Relaxed structures: Ti2NCl

Films of Ti2NCl with (10-10) faces were cut to different thicknesses. Each has the bulk's composition, and bare surfaces. Indices refer to the conventional cell of the ordered crystal (P-3m1). The in-plane lattice was held at the bulk's, and all atoms relaxed.

The (10-10) surface of Ti2NCl (P-3m1), 5.3 Å film, relaxed in PBEsol (VASP):
8
Lattice="3.0373 0 0 0 6.2561 0 0 0 17.3841" pbc="T T F"
Cl 1.519 0.716 6.34
N 1.519 3.824 7.564
Ti 0 5.212 7.607
Ti 0 2.361 7.716
Ti 1.519 3.896 9.668
Ti 1.519 1.044 9.777
N 0 2.433 9.82
Cl 0 5.54 11.044

The (10-10) surface of Ti2NCl (P-3m1), 7.9 Å film, relaxed in PBEsol (VASP):
12
Lattice="3.0373 0 0 0 6.2561 0 0 0 20.0146" pbc="T T F"
Cl 1.519 4.699 4.973
Ti 0 3.868 6.607
N 1.519 2.761 7.427
Ti 0 1.872 8.417
Ti 1.519 4.192 9.013
Cl 0 0 10.007
N 0 3.128 10.007
Ti 1.519 2.064 11.002
Ti 0 4.384 11.598
N 1.519 3.495 12.587
Ti 0 2.388 13.408
Cl 1.519 1.558 15.042

The (10-10) surface of Ti2NCl (P-3m1), 10.5 Å film, relaxed in PBEsol (VASP):
16
Lattice="3.0373 0 0 0 6.2561 0 0 0 22.6451" pbc="T T F"
Cl 1.519 0.641 6.029
Ti 0 5.41 7.21
N 1.519 4.062 7.559
Ti 0 2.913 8.18
Cl 0 0.573 9.145
Ti 1.519 4.823 9.576
N 0 3.489 10.113
Ti 1.519 2.116 10.606
Ti 0 4.14 12.039
N 1.519 2.768 12.533
Ti 0 1.433 13.069
Cl 1.519 5.683 13.5
Ti 1.519 3.343 14.465
N 0 2.195 15.086
Ti 1.519 0.846 15.435
Cl 0 5.615 16.616
